Relaxed structures from a DFT study of SiH3(NiPr2) adsorbed on Si(100)-(2×1), with one Cl on each dimer atom

They can include metastable forms and reference structures, such as a clean host or a free molecule. Learned potentials proposed many of the starting structures, and made any amorphous part.

A slab (C6Cl8H33NSi57), relaxed in r2SCAN+rVV10 with the first 32 atoms held:
105
Lattice="10.8715 0 0 0 10.8715 0 0 0 32" pbc="T T F"
H 0.805 0.805 5.004
H 6.24 0.804 5
H 1.913 1.913 5.004
H 7.35 1.914 5
H 3.523 3.523 5.004
H 8.958 3.522 5
H 4.63 4.63 5.004
H 10.068 4.632 5
H 0.804 6.24 5
H 6.241 6.241 5.004
H 7.348 7.348 5.004
H 1.914 7.35 5
H 3.522 8.958 5
H 8.959 8.959 5.004
H 4.632 10.068 5
H 10.066 10.066 5.004
Si 0 0 5.927
Si 5.436 0 5.927
Si 2.718 2.718 5.927
Si 8.154 2.718 5.927
Si 0 5.436 5.927
Si 5.436 5.436 5.927
Si 2.718 8.154 5.927
Si 8.154 8.154 5.927
Si 4.077 1.359 7.286
Si 9.513 1.359 7.286
Si 1.359 4.077 7.286
Si 6.795 4.077 7.286
Si 4.077 6.795 7.286
Si 9.513 6.795 7.286
Si 1.359 9.513 7.286
Si 6.795 9.513 7.286
Si 8.132 0.022 8.642
Si 5.458 2.696 8.643
Si 10.85 2.74 8.643
Si 8.176 5.414 8.643
Si 2.696 5.458 8.642
Si 0.022 8.133 8.643
Si 5.414 8.176 8.643
Si 2.74 10.85 8.643
Si 1.358 1.359 9.923
Si 4.076 4.077 9.922
Si 6.795 6.796 9.922
Si 9.513 9.514 9.923
Si 6.795 1.357 10.077
Si 9.513 4.076 10.077
Si 1.36 6.795 10.077
Si 4.077 9.512 10.078
Si -0.001 0.001 11.247
Si 2.716 2.718 11.244
Si 5.435 5.436 11.241
Si 8.153 8.156 11.245
Si 8.155 2.716 11.473
Si 0.002 5.436 11.473
Si 2.719 8.154 11.475
Si 5.436 10.87 11.476
Si 9.578 1.293 12.729
Si 4.01 1.423 12.723
Si 1.425 4.012 12.726
Si 6.729 4.14 12.717
Si 4.145 6.73 12.725
Si 9.448 6.86 12.72
Si 6.861 9.446 12.73
Si 1.294 9.578 12.727
Si 2.214 0.505 13.94
Si 0.503 2.216 13.942
Si 4.934 3.22 13.933
Si 3.225 4.932 13.934
Si 7.655 5.932 13.93
Si 5.946 7.644 13.94
Si 10.367 8.656 13.937
Si 8.657 10.368 13.945
Cl 2.714 0.007 15.876
Cl 0.003 2.719 15.878
Cl 5.435 2.723 15.865
Cl 2.733 5.429 15.871
Cl 8.164 5.429 15.859
Cl 5.463 8.131 15.883
Cl 10.865 8.154 15.874
Cl 8.168 10.86 15.884
H 10.693 5.506 17.449
H 7.886 2.906 17.968
H 8.678 7.436 18.065
H 1.178 4.932 18.432
C 0.179 5.373 18.47
H 7.023 6.998 18.488
H 6.228 4.591 18.562
H 10.068 3.508 18.735
H 0.273 6.359 18.932
C 7.984 7.318 18.898
Si 7.444 3.866 19.012
C 10.107 4.47 19.26
N 8.728 4.981 19.262
H 7.843 8.291 19.374
C 8.507 6.292 19.899
H 7.046 3.059 20.207
H 9.481 6.639 20.253
H 0.765 3.754 20.623
C 10.641 4.199 20.668
H 6.584 5.88 20.827
C 7.591 6.194 21.118
H 9.982 3.516 21.207
H 10.72 5.123 21.246
H 7.5 7.164 21.611
H 7.977 5.472 21.84

A slab (C6Cl8H33NSi57), relaxed in r2SCAN+rVV10 with the first 32 atoms held:
105
Lattice="10.8715 0 0 0 10.8715 0 0 0 32" pbc="T T F"
H 0.805 0.805 5.004
H 6.24 0.804 5
H 1.913 1.913 5.004
H 7.35 1.914 5
H 3.523 3.523 5.004
H 8.958 3.522 5
H 4.63 4.63 5.004
H 10.068 4.632 5
H 0.804 6.24 5
H 6.241 6.241 5.004
H 7.348 7.348 5.004
H 1.914 7.35 5
H 3.522 8.958 5
H 8.959 8.959 5.004
H 4.632 10.068 5
H 10.066 10.066 5.004
Si 0 0 5.927
Si 5.436 0 5.927
Si 2.718 2.718 5.927
Si 8.154 2.718 5.927
Si 0 5.436 5.927
Si 5.436 5.436 5.927
Si 2.718 8.154 5.927
Si 8.154 8.154 5.927
Si 4.077 1.359 7.286
Si 9.513 1.359 7.286
Si 1.359 4.077 7.286
Si 6.795 4.077 7.286
Si 4.077 6.795 7.286
Si 9.513 6.795 7.286
Si 1.359 9.513 7.286
Si 6.795 9.513 7.286
Si 8.133 0.021 8.643
Si 5.458 2.696 8.643
Si 10.85 2.74 8.642
Si 8.176 5.415 8.642
Si 2.696 5.458 8.643
Si 0.022 8.132 8.643
Si 5.415 8.176 8.642
Si 2.74 10.85 8.642
Si 1.359 1.358 9.921
Si 4.078 4.078 9.922
Si 6.796 6.796 9.921
Si 9.513 9.511 9.925
Si 6.796 1.359 10.077
Si 9.513 4.077 10.076
Si 1.359 6.795 10.078
Si 4.077 9.513 10.077
Si 0.001 -0.001 11.245
Si 2.718 2.717 11.24
Si 5.437 5.439 11.243
Si 8.154 8.152 11.248
Si 5.437 -0.001 11.473
Si 8.155 2.718 11.473
Si -0.001 5.436 11.474
Si 2.719 8.154 11.474
Si 9.58 1.294 12.725
Si 4.012 1.425 12.72
Si 1.425 4.01 12.72
Si 6.73 4.144 12.72
Si 4.144 6.731 12.726
Si 9.447 6.857 12.729
Si 6.86 9.446 12.728
Si 1.296 9.578 12.726
Si 2.219 0.504 13.936
Si 0.508 2.213 13.935
Si 4.933 3.223 13.93
Si 3.22 4.932 13.933
Si 7.649 5.937 13.943
Si 5.939 7.65 13.945
Si 10.37 8.656 13.938
Si 8.66 10.366 13.936
Cl 2.724 0.014 15.872
Cl 0.012 2.705 15.872
Cl 5.442 2.732 15.862
Cl 2.712 5.43 15.864
Cl 8.137 5.43 15.88
Cl 5.446 8.147 15.881
Cl 10.864 8.164 15.876
Cl 8.17 10.86 15.876
H 8.006 2.64 17.433
H 5.976 0.629 17.908
H 5.162 5.148 18.118
H 4.322 1.03 18.376
C 8.352 2.697 18.466
H 9.347 3.148 18.472
H 3.518 3.406 18.58
C 5.288 0.687 18.753
H 8.453 1.679 18.85
H 7.338 4.523 18.855
Si 4.724 4.111 19.085
H 5.156 10.553 19.161
N 6.021 2.996 19.271
C 7.391 3.528 19.313
C 5.815 1.644 19.819
H 6.796 1.279 20.137
H 4.31 4.824 20.334
C 7.916 3.707 20.739
H 8.904 4.172 20.73
H 3.898 1.973 20.788
C 4.91 1.648 21.049
H 8.011 2.745 21.249
H 7.243 4.337 21.323
H 4.83 0.645 21.474
H 5.294 2.322 21.817

A slab (C6Cl8H33NSi57), relaxed in r2SCAN+rVV10 with the first 32 atoms held:
105
Lattice="10.8715 0 0 0 10.8715 0 0 0 32" pbc="T T F"
H 0.805 0.805 5.004
H 6.24 0.804 5
H 1.913 1.913 5.004
H 7.35 1.914 5
H 3.523 3.523 5.004
H 8.958 3.522 5
H 4.63 4.63 5.004
H 10.068 4.632 5
H 0.804 6.24 5
H 6.241 6.241 5.004
H 7.348 7.348 5.004
H 1.914 7.35 5
H 3.522 8.958 5
H 8.959 8.959 5.004
H 4.632 10.068 5
H 10.066 10.066 5.004
Si 0 0 5.927
Si 5.436 0 5.927
Si 2.718 2.718 5.927
Si 8.154 2.718 5.927
Si 0 5.436 5.927
Si 5.436 5.436 5.927
Si 2.718 8.154 5.927
Si 8.154 8.154 5.927
Si 4.077 1.359 7.286
Si 9.513 1.359 7.286
Si 1.359 4.077 7.286
Si 6.795 4.077 7.286
Si 4.077 6.795 7.286
Si 9.513 6.795 7.286
Si 1.359 9.513 7.286
Si 6.795 9.513 7.286
Si 8.132 0.022 8.643
Si 5.457 2.697 8.643
Si 10.85 2.74 8.642
Si 8.176 5.414 8.642
Si 2.696 5.458 8.643
Si 0.022 8.132 8.643
Si 5.414 8.176 8.642
Si 2.74 10.85 8.642
Si 1.36 1.36 9.922
Si 4.076 4.077 9.924
Si 6.794 6.794 9.92
Si 9.513 9.513 9.922
Si 6.794 1.359 10.077
Si 9.513 4.077 10.076
Si 1.359 6.795 10.078
Si 4.076 9.513 10.077
Si 0.001 0.001 11.243
Si 2.716 2.718 11.247
Si 5.435 5.438 11.244
Si 8.153 8.152 11.242
Si 5.434 0.001 11.474
Si 8.153 2.719 11.472
Si 0 5.436 11.474
Si 2.718 8.155 11.475
Si 9.579 1.295 12.721
Si 4.01 1.424 12.728
Si 1.423 4.011 12.728
Si 6.729 4.144 12.722
Si 4.143 6.731 12.728
Si 9.447 6.861 12.723
Si 6.859 9.446 12.72
Si 1.294 9.58 12.726
Si 2.213 0.504 13.944
Si 0.5 2.214 13.941
Si 4.933 3.223 13.936
Si 3.221 4.932 13.938
Si 7.651 5.938 13.938
Si 5.941 7.652 13.94
Si 10.366 8.66 13.933
Si 8.654 10.37 13.93
Cl 2.704 0.01 15.882
Cl 5.439 2.725 15.867
Cl 10.866 2.701 15.877
Cl 2.725 5.427 15.875
Cl 8.153 5.434 15.87
Cl 5.449 8.156 15.876
Cl 10.864 8.161 15.871
Cl 8.152 10.855 15.864
H 8.247 8.416 17.564
H 5.709 0.447 18.08
H 10.212 10.336 18.073
H 9.875 1.151 18.466
H 7.496 2.044 18.502
H 7.594 7.106 18.556
C 8.085 8.08 18.588
H 6.265 9.147 18.829
C 10.152 0.183 18.892
Si 6.736 0.892 19.056
H 9.061 7.94 19.061
H 0.272 0.284 19.342
N 7.791 10.437 19.328
C 7.224 9.079 19.356
C 9.124 10.613 19.93
H 6.008 1.404 20.257
H 9.432 9.635 20.31
H 8.827 1.711 20.8
H 6.454 7.611 20.758
C 6.935 8.591 20.776
C 9.098 0.701 21.119
H 6.276 9.288 21.299
H 7.856 8.495 21.356
H 10.082 0.762 21.588
H 8.374 0.376 21.869

A slab (C6Cl8H33NSi57), relaxed in r2SCAN+rVV10 with the first 32 atoms held:
105
Lattice="10.8715 0 0 0 10.8715 0 0 0 32" pbc="T T F"
H 0.805 0.805 5.004
H 6.24 0.804 5
H 1.913 1.913 5.004
H 7.35 1.914 5
H 3.523 3.523 5.004
H 8.958 3.522 5
H 4.63 4.63 5.004
H 10.068 4.632 5
H 0.804 6.24 5
H 6.241 6.241 5.004
H 7.348 7.348 5.004
H 1.914 7.35 5
H 3.522 8.958 5
H 8.959 8.959 5.004
H 4.632 10.068 5
H 10.066 10.066 5.004
Si 0 0 5.927
Si 5.436 0 5.927
Si 2.718 2.718 5.927
Si 8.154 2.718 5.927
Si 0 5.436 5.927
Si 5.436 5.436 5.927
Si 2.718 8.154 5.927
Si 8.154 8.154 5.927
Si 4.077 1.359 7.286
Si 9.513 1.359 7.286
Si 1.359 4.077 7.286
Si 6.795 4.077 7.286
Si 4.077 6.795 7.286
Si 9.513 6.795 7.286
Si 1.359 9.513 7.286
Si 6.795 9.513 7.286
Si 8.132 0.022 8.643
Si 5.458 2.696 8.642
Si 10.85 2.739 8.644
Si 8.175 5.415 8.643
Si 2.696 5.458 8.642
Si 0.022 8.133 8.643
Si 5.414 8.176 8.643
Si 2.739 10.85 8.643
Si 1.359 1.357 9.925
Si 4.076 4.077 9.921
Si 6.795 6.796 9.923
Si 9.513 9.513 9.923
Si 6.794 1.358 10.077
Si 9.511 4.077 10.077
Si 1.359 6.795 10.077
Si 4.076 9.514 10.079
Si 2.719 2.717 11.244
Si 5.433 5.436 11.242
Si 8.154 8.155 11.245
Si -0.001 10.87 11.248
Si 5.435 0.001 11.476
Si 8.153 2.717 11.473
Si -0.001 5.437 11.472
Si 2.716 8.155 11.476
Si 9.576 1.293 12.727
Si 4.011 1.425 12.729
Si 1.423 4.01 12.72
Si 6.726 4.141 12.72
Si 4.141 6.73 12.724
Si 9.447 6.861 12.724
Si 6.86 9.448 12.727
Si 1.291 9.576 12.732
Si 2.213 0.504 13.94
Si 0.503 2.216 13.937
Si 4.929 3.226 13.94
Si 3.216 4.935 13.934
Si 7.65 5.935 13.931
Si 5.942 7.647 13.936
Si 10.363 8.656 13.945
Si 8.655 10.369 13.943
Cl 2.709 0.009 15.877
Cl 8.161 0 15.878
Cl 0.008 2.724 15.869
Cl 5.432 2.74 15.879
Cl 2.704 5.442 15.863
Cl 8.131 5.431 15.866
Cl 5.453 8.141 15.877
Cl 10.84 8.156 15.885
H 5.602 5.544 17.599
H 8.194 2.744 17.874
H 7.694 7.279 18.25
H 9.979 4.281 18.485
H 4.221 5.02 18.575
C 5.249 5.383 18.619
H 9.341 6.734 18.575
H 6.092 3.44 18.77
Si 8.741 3.606 18.953
C 8.417 7.085 19.042
H 5.237 6.348 19.132
C 6.136 4.374 19.342
N 7.549 4.78 19.337
H 8.634 8.025 19.555
C 7.883 6.042 20.02
H 9.149 2.702 20.073
H 6.95 6.429 20.442
H 4.585 3.706 20.705
C 5.613 4.073 20.748
H 9.817 5.464 20.824
H 6.229 3.317 21.237
C 8.85 5.826 21.183
H 5.616 4.97 21.372
H 9.03 6.762 21.715
H 8.454 5.095 21.89
